Relaxed point defects in HgZn3Se4 (Pmn21)

Each is one defect in a periodic cell, named by the atoms that it adds and removes. Nearby atoms may have rearranged, and its site needn't be the most stable one. Unless it was free, the lattice is the bulk crystal's, which may come from another functional.

Cu in place of one Hg atom (CuHg11Se48Zn36, atomic moments summing to 0.8 μB), relaxed in r2SCAN+rVV10:
96
Lattice="8.1273 7.0309 -6.6899 -8.1273 7.0309 -6.6899 0 14.0618 6.6899" pbc="T T T"
Se -1.908 11.661 -10.975
Se 1.921 11.656 -10.969
Se -0.001 15.188 -10.946
Zn 0.006 12.908 -10.098
Zn 0.013 19.868 -10.064
Se -2.139 16.439 -7.652
Se 2.129 16.44 -7.652
Se -6.173 9.334 -7.57
Se -2.189 9.423 -7.624
Se 2.193 9.425 -7.616
Se 6.177 9.351 -7.562
Se 0.004 12.715 -7.645
Se 0.005 19.748 -7.618
Se -4.085 12.891 -7.372
Se 4.093 12.903 -7.371
Zn -4.147 8.238 -6.715
Hg -0.001 8.189 -6.689
Zn 4.153 8.248 -6.712
Zn -6.119 11.631 -6.733
Zn 6.122 11.642 -6.728
Zn -2.03 11.695 -6.732
Zn 2.046 11.7 -6.735
Hg -0.008 15.196 -6.664
Zn -4.074 15.262 -6.724
Zn 4.063 15.271 -6.724
Zn -2.027 18.705 -6.738
Zn 2.041 18.705 -6.739
Hg -0.007 22.237 -6.671
Se -1.912 4.61 -4.27
Se 1.932 4.61 -4.269
Se -4.074 8.364 -4.272
Se 4.076 8.369 -4.268
Se -6.197 11.645 -4.282
Se -1.915 11.662 -4.288
Se 1.935 11.661 -4.289
Se 6.213 11.653 -4.277
Se -4.063 15.398 -4.278
Se 4.073 15.4 -4.277
Se -1.909 18.686 -4.292
Se 1.932 18.682 -4.292
Se -4.07 22.432 -4.254
Se 4.084 22.435 -4.252
Se 0.002 8.172 -4.04
Se 0.008 15.194 -4.024
Se 0.009 22.23 -4.016
Zn 0.012 5.814 -3.373
Zn -6.156 9.359 -3.413
Zn -2.039 9.401 -3.389
Zn 2.037 9.403 -3.377
Zn 6.161 9.365 -3.415
Zn 0.014 12.839 -3.374
Zn -6.096 16.428 -3.365
Zn -2.023 16.425 -3.393
Zn 2.037 16.424 -3.379
Zn 6.108 16.431 -3.369
Zn 0.016 19.869 -3.374
Zn -2.025 23.466 -3.386
Zn 2.045 23.465 -3.371
Hg -4.059 5.88 -3.33
Hg 4.075 5.889 -3.331
Hg -4.061 12.915 -3.32
Hg 4.077 12.918 -3.32
Hg -4.055 19.934 -3.333
Hg 4.072 19.939 -3.33
Se 0.004 5.703 -0.929
Se -2.144 9.441 -0.941
Se 2.139 9.441 -0.935
Se 0.007 12.715 -0.937
Se -5.995 16.485 -0.923
Se -2.145 16.463 -0.949
Se 2.146 16.465 -0.94
Se 6.001 16.501 -0.926
Se 0.007 19.755 -0.925
Se -4.062 12.931 -0.673
Se 4.075 12.936 -0.672
Se -4.064 19.947 -0.683
Se 4.081 19.956 -0.683
Cu 0.001 1.156 -0.013
Hg -0.009 8.179 0.028
Zn -2.026 11.701 -0.026
Zn 2.042 11.704 -0.024
Hg -0.005 15.202 0.008
Zn -4.071 15.293 -0.014
Zn 4.076 15.299 -0.017
Zn -2.031 18.717 -0.027
Zn 2.048 18.723 -0.027
Zn -6.136 18.763 -0.041
Zn 6.16 18.786 -0.045
Se -1.901 11.662 2.423
Se 1.916 11.661 2.424
Se 0.001 15.187 2.642
Se 0.005 8.165 2.669
Zn 0.007 12.85 3.395
Zn -2.005 16.417 3.372
Zn 2.01 16.411 3.359
Se 0.019 12.921 5.826

Ag in place of one Zn atom (AgHg6Se24Zn17, charge -1), relaxed in r2SCAN+rVV10:
48
Lattice="0 7.0309 -6.6899 8.1273 0 -6.6899 -8.1273 -7.0309 -6.6899" pbc="T T T"
Se -0.143 1.041 -17.451
Zn -0.043 -1.243 -16.766
Ag 1.995 2.35 -16.772
Se 0.006 -1.34 -14.326
Se 2.153 2.388 -14.186
Se -4.047 -1.164 -14.082
Zn -2.003 -2.368 -13.411
Zn 2.066 -2.337 -13.441
Zn -4.023 1.191 -13.428
Zn 4.051 1.194 -13.358
Zn 6.102 4.643 -13.439
Hg -0.018 -5.884 -13.349
Hg 0.005 1.165 -13.344
Se -4.116 -5.676 -10.959
Se -6.201 -2.389 -10.953
Se -1.891 -2.422 -10.973
Se 1.911 -2.264 -11.038
Se -3.938 1.321 -11.032
Se 6.19 4.593 -10.993
Se 4.086 1.349 -10.924
Se 1.926 4.651 -10.926
Se 0.007 1.151 -10.691
Zn -2.052 -4.686 -10.1
Zn 0.01 -1.197 -10.05
Hg -4.022 -1.094 -10.073
Zn -2.006 2.382 -10.088
Zn 2.036 2.372 -10.077
Zn 6.102 2.362 -10.058
Zn -6.135 -4.647 -10.046
Hg 4.023 -1.159 -10.024
Hg 4.089 5.899 -10.035
Se -2.137 -4.633 -7.652
Se -5.98 -4.647 -7.611
Se 0.036 -1.365 -7.598
Se -2.171 2.38 -7.629
Se 2.136 2.387 -7.621
Se 5.966 2.397 -7.621
Se 0.019 5.665 -7.61
Se -4.027 -1.137 -7.413
Se 4.081 -1.139 -7.368
Zn -2.018 -2.374 -6.73
Zn 2.075 -2.391 -6.676
Hg -0.034 1.138 -6.694
Zn 4.055 1.209 -6.708
Zn 2.058 4.651 -6.707
Se -1.914 -2.372 -4.277
Se -0.012 1.132 -4.036
Zn -0.001 -1.206 -3.352

Ag in place of one Zn atom (AgHg6Se24Zn17, charge +1), relaxed in r2SCAN+rVV10:
48
Lattice="0 7.0309 -6.6899 8.1273 0 -6.6899 -8.1273 -7.0309 -6.6899" pbc="T T T"
Se -0.133 1.104 -17.453
Ag 1.995 2.363 -16.767
Zn -0.004 -1.223 -16.748
Se -0.017 -1.319 -14.322
Se 2.139 2.374 -14.201
Se -4.068 -1.133 -14.059
Zn 2.036 -2.331 -13.491
Hg -0.014 -5.871 -13.374
Zn -2.034 -2.353 -13.411
Zn -4.033 1.237 -13.414
Zn 6.09 4.666 -13.411
Hg -0.028 1.172 -13.326
Zn 4.052 1.216 -13.346
Se 1.925 -2.306 -11.071
Se -4.102 -5.685 -10.97
Se -6.188 -2.371 -10.95
Se -1.906 -2.391 -10.977
Se -3.935 1.352 -11.009
Se 6.195 4.628 -10.969
Se 4.088 1.331 -10.915
Se 1.933 4.642 -10.934
Se 0.048 1.134 -10.694
Zn -6.117 -4.643 -10.064
Zn -2.083 -4.647 -10.088
Zn 0.016 -1.221 -10.051
Zn -1.96 2.362 -10.054
Zn 6.122 2.361 -10.053
Hg 4.057 -1.171 -10.008
Hg -4.032 -1.085 -10.035
Zn 2.063 2.38 -10.041
Hg 4.072 5.913 -10.001
Se -5.989 -4.636 -7.625
Se -2.137 -4.612 -7.646
Se 0.015 -1.351 -7.608
Se -2.163 2.395 -7.611
Se 2.133 2.406 -7.604
Se 5.97 2.408 -7.623
Se -0.002 5.685 -7.604
Se 4.057 -1.15 -7.374
Se -4.038 -1.122 -7.396
Zn -2.027 -2.357 -6.713
Zn 2.026 -2.369 -6.677
Hg -0.026 1.146 -6.685
Zn 4.055 1.219 -6.718
Zn 2.032 4.674 -6.7
Se -1.913 -2.393 -4.268
Se 0 1.134 -4.039
Zn 0.007 -1.209 -3.347

Ag in place of one Zn atom (AgHg6Se24Zn17, charge +3), relaxed in r2SCAN+rVV10:
48
Lattice="0 7.0309 -6.6899 8.1273 0 -6.6899 -8.1273 -7.0309 -6.6899" pbc="T T T"
Se -0.121 1.085 -17.458
Zn -0.009 -1.241 -16.759
Ag 2.004 2.322 -16.764
Se -0.024 -1.33 -14.313
Se 2.156 2.385 -14.22
Se -4.075 -1.127 -14.066
Zn 2.023 -2.334 -13.461
Hg -0.023 -5.888 -13.409
Zn -2.062 -2.36 -13.415
Hg -0.021 1.146 -13.352
Zn -4.072 1.227 -13.419
Zn 4.084 1.208 -13.38
Zn 6.095 4.655 -13.427
Se -4.112 -5.702 -10.966
Se -6.19 -2.385 -10.955
Se -1.898 -2.417 -10.971
Se 1.936 -2.319 -11.018
Se -3.945 1.298 -10.973
Se 1.936 4.629 -10.958
Se 6.19 4.618 -10.977
Se 4.087 1.334 -10.942
Se 0.056 1.136 -10.725
Zn -6.12 -4.655 -10.063
Zn -2.088 -4.681 -10.103
Zn 0.01 -1.211 -10.06
Zn -1.961 2.355 -10.076
Zn 2.067 2.374 -10.056
Zn 6.12 2.355 -10.059
Hg -4.029 -1.163 -10.015
Hg 4.074 -1.154 -10.011
Hg 4.07 5.895 -10.02
Se -5.999 -4.627 -7.613
Se -2.14 -4.638 -7.631
Se 0.015 -1.336 -7.614
Se -2.131 2.382 -7.628
Se 2.132 2.4 -7.619
Se 5.968 2.406 -7.621
Se 0.009 5.678 -7.608
Se -4.046 -1.14 -7.381
Se 4.079 -1.136 -7.386
Zn -2.019 -2.368 -6.728
Zn 2.049 -2.334 -6.72
Hg 0.002 1.146 -6.654
Zn 4.052 1.224 -6.72
Zn 2.043 4.665 -6.715
Se -1.915 -2.403 -4.277
Se -0.003 1.126 -4.025
Zn 0.005 -1.222 -3.366

Ag in place of one Zn atom (AgHg6Se24Zn17, atomic moments summing to 0.7 μB), relaxed in r2SCAN+rVV10:
48
Lattice="0 7.0309 -6.6899 8.1273 0 -6.6899 -8.1273 -7.0309 -6.6899" pbc="T T T"
Se -0.137 1.085 -17.462
Zn -0.011 -1.229 -16.759
Ag 2.002 2.356 -16.78
Se 0 -1.326 -14.327
Se 2.153 2.375 -14.202
Se -4.048 -1.149 -14.078
Zn 2.057 -2.329 -13.475
Hg -0.01 -5.879 -13.38
Zn -2.012 -2.363 -13.42
Zn -4.02 1.209 -13.436
Zn 4.059 1.203 -13.358
Zn 6.105 4.65 -13.429
Hg -0.008 1.171 -13.34
Se 1.917 -2.287 -11.059
Se -4.107 -5.68 -10.968
Se -6.191 -2.381 -10.959
Se -1.899 -2.401 -10.982
Se -3.931 1.339 -11.031
Se 6.199 4.616 -10.983
Se 4.084 1.331 -10.924
Se 1.928 4.64 -10.934
Se 0.031 1.133 -10.699
Zn -2.075 -4.656 -10.097
Zn -6.126 -4.645 -10.056
Hg -4.03 -1.089 -10.056
Zn -1.975 2.37 -10.076
Zn 2.046 2.37 -10.064
Zn 6.109 2.362 -10.06
Zn 0.008 -1.211 -10.048
Hg 4.053 -1.171 -10.006
Hg 4.075 5.903 -10.026
Se -2.132 -4.621 -7.655
Se -5.978 -4.635 -7.618
Se 0.034 -1.359 -7.604
Se -2.162 2.385 -7.625
Se 2.137 2.395 -7.619
Se 5.968 2.4 -7.626
Se 0.017 5.673 -7.61
Se -4.026 -1.129 -7.407
Se 4.074 -1.148 -7.369
Zn -2.015 -2.367 -6.73
Zn 2.056 -2.389 -6.68
Hg -0.024 1.142 -6.689
Zn 4.054 1.212 -6.716
Zn 2.06 4.66 -6.715
Se -1.911 -2.385 -4.279
Se -0.005 1.134 -4.036
Zn 0.004 -1.207 -3.353

Ag in place of one Zn atom (AgHg6Se24Zn17, charge +2, atomic moments summing to 0.7 μB), relaxed in r2SCAN+rVV10:
48
Lattice="0 7.0309 -6.6899 8.1273 0 -6.6899 -8.1273 -7.0309 -6.6899" pbc="T T T"
Se -0.13 1.097 -17.461
Zn -0.004 -1.228 -16.752
Ag 1.998 2.341 -16.775
Se -0.014 -1.316 -14.316
Se 2.157 2.391 -14.218
Se -4.071 -1.124 -14.065
Zn 2.034 -2.318 -13.459
Hg -0.025 -5.871 -13.403
Zn -2.045 -2.34 -13.407
Zn -4.07 1.235 -13.419
Zn 4.081 1.222 -13.368
Zn 6.097 4.67 -13.414
Hg -0.027 1.165 -13.348
Se -4.103 -5.681 -10.971
Se -6.188 -2.371 -10.954
Se -1.898 -2.395 -10.97
Se 1.934 -2.3 -11.03
Se -3.936 1.33 -10.987
Se 6.194 4.629 -10.971
Se 4.089 1.342 -10.935
Se 1.935 4.642 -10.949
Se 0.057 1.15 -10.718
Zn -2.084 -4.655 -10.089
Zn -6.115 -4.642 -10.063
Zn 0.014 -1.201 -10.052
Zn -1.956 2.374 -10.063
Zn 6.122 2.363 -10.053
Hg -4.029 -1.125 -10.024
Hg 4.07 -1.148 -10.005
Zn 2.073 2.387 -10.043
Hg 4.071 5.912 -10.016
Se -5.999 -4.614 -7.617
Se -2.146 -4.618 -7.631
Se 0.015 -1.33 -7.612
Se -2.139 2.401 -7.622
Se 2.135 2.412 -7.611
Se 5.965 2.423 -7.621
Se 0.007 5.69 -7.609
Se -4.04 -1.121 -7.387
Se 4.07 -1.139 -7.38
Zn -2.02 -2.351 -6.72
Zn 2.036 -2.341 -6.7
Hg -0.007 1.158 -6.661
Zn 4.053 1.226 -6.722
Zn 2.037 4.679 -6.707
Se -1.915 -2.385 -4.275
Se 0 1.138 -4.028
Zn 0.008 -1.209 -3.357
